Relaxed surfaces of YSb3Se6 (P21/m)

Miller indices refer to the conventional cell with roughly a = 12.0 Å, b = 4.0 Å, c = 12.4 Å, beta = 102.1°. A slab's termination, or an adsorbate's site, needn't be the most stable one. Unless it was free, the lattice is the bulk crystal's, which may come from another functional.

A (001) slab (6 Sb, 12 Se and 2 Y atoms), relaxed in r2SCAN:
20
Lattice="3.9802 0 0 0 12.006 0 0 0 28.9766" pbc="T T F"
Se 0.995 8.721 7.575
Se 2.985 11.609 9.163
Sb 2.985 8.979 9.275
Sb 0.995 0.267 11.025
Se 0.995 3.639 11.923
Se 0.995 9.891 11.996
Sb 2.985 5.309 12.549
Se 2.985 0.715 13.209
Se 0.995 7.58 14.02
Y 2.985 9.862 14.187
Y 0.995 2.144 14.79
Se 2.985 4.426 14.957
Se 0.995 11.291 15.767
Sb 0.995 6.697 16.428
Se 2.985 2.115 16.98
Se 2.985 8.367 17.054
Sb 2.985 11.739 17.951
Sb 0.995 3.027 19.702
Se 0.995 0.397 19.813
Se 2.985 3.285 21.402

A (10-1) slab (12 Sb, 24 Se and 4 Y atoms), relaxed in r2SCAN:
40
Lattice="3.9802 0 0 0 15.2889 0 0 0 35.423" pbc="T T F"
Sb 0.995 9.689 7.754
Se 2.985 8.075 8.423
Se 0.995 3.53 9.913
Se 0.995 10.979 9.915
Sb 2.985 5.349 10.594
Se 2.985 0.527 11.139
Se 0.995 7.369 11.635
Y 2.985 9.48 11.565
Sb 0.995 1.987 12.125
Se 0.995 11.195 12.994
Se 2.985 4.622 13.064
Sb 2.985 13.701 13.735
Se 2.985 8.485 14.381
Y 0.995 6.34 14.484
Se 0.995 15.228 14.641
Sb 0.995 10.453 15.476
Se 2.985 12.338 16.046
Se 2.985 4.791 16.135
Sb 0.995 2.304 17.088
Se 0.995 7.647 17.37
Se 2.985 0.813 18.053
Sb 2.985 6.155 18.335
Se 0.995 3.669 19.288
Se 0.995 11.41 19.377
Sb 2.985 13.296 19.947
Se 2.985 8.52 20.782
Y 2.985 2.12 20.94
Se 0.995 15.264 21.042
Sb 0.995 10.048 21.688
Se 0.995 3.837 22.359
Se 2.985 12.554 22.429
Sb 2.985 6.473 23.298
Se 2.985 1.091 23.788
Y 0.995 14.269 23.858
Se 0.995 7.933 24.284
Sb 0.995 3.111 24.829
Se 2.985 4.93 25.51
Se 2.985 12.77 25.508
Se 0.995 0.385 27
Sb 2.985 14.06 27.669

A (10-2) slab (12 Sb, 24 Se and 4 Y atoms), relaxed in r2SCAN:
40
Lattice="3.9802 0 0 0 24.5629 0 0 0 30.2455" pbc="T T F"
Se 0.995 11.22 7.848
Se 2.985 7.925 7.87
Se 2.985 16.023 8.138
Sb 0.995 17.768 8.154
Sb 0.995 8.977 9.232
Sb 2.985 12.694 9.164
Se 0.995 18.132 10.646
Se 0.995 14.147 10.852
Se 2.985 11.078 11.153
Y 2.985 16.133 11.624
Y 0.995 12.131 13.098
Se 0.995 0.707 13.396
Se 2.985 22.023 13.536
Se 0.995 17.168 13.568
Sb 0.995 7.384 13.675
Se 2.985 14.111 13.834
Se 2.985 5.616 13.892
Se 2.985 10.053 14.025
Sb 2.985 2.182 14.651
Sb 0.995 23.06 14.968
Sb 2.985 19.256 15.278
Sb 0.995 15.572 15.594
Se 0.995 7.701 16.221
Se 0.995 3.643 16.412
Se 0.995 12.138 16.353
Sb 2.985 10.369 16.57
Se 2.985 0.585 16.678
Se 0.995 20.293 16.709
Se 2.985 17.047 16.85
Y 2.985 5.623 17.147
Y 0.995 1.621 18.621
Se 0.995 6.676 19.092
Se 2.985 3.607 19.393
Se 2.985 24.184 19.6
Sb 2.985 8.776 21.014
Sb 0.995 5.06 21.081
Se 0.995 1.73 22.108
Sb 2.985 24.549 22.092
Se 2.985 6.534 22.397
Se 0.995 9.828 22.376

A (100) slab (6 Sb, 12 Se and 2 Y atoms), relaxed in r2SCAN:
20
Lattice="3.9802 0 0 0 12.3472 0 0 0 24.8282" pbc="T T F"
Se 0.995 5.942 7.691
Sb 0.995 9.42 7.705
Se 0.995 11.943 8.041
Sb 2.985 4.374 8.449
Se 2.985 9.046 9.402
Se 0.995 2.059 9.867
Y 2.985 12.218 10.214
Se 2.985 5.166 10.956
Sb 0.995 3.462 12.02
Se 0.995 10.94 11.982
Se 2.985 1.407 12.846
Sb 2.985 8.886 12.808
Se 0.995 7.181 13.872
Y 0.995 0.129 14.614
Se 2.985 10.288 14.961
Se 0.995 3.301 15.426
Sb 0.995 7.973 16.379
Se 2.985 0.404 16.787
Sb 2.985 2.927 17.124
Se 2.985 6.406 17.138
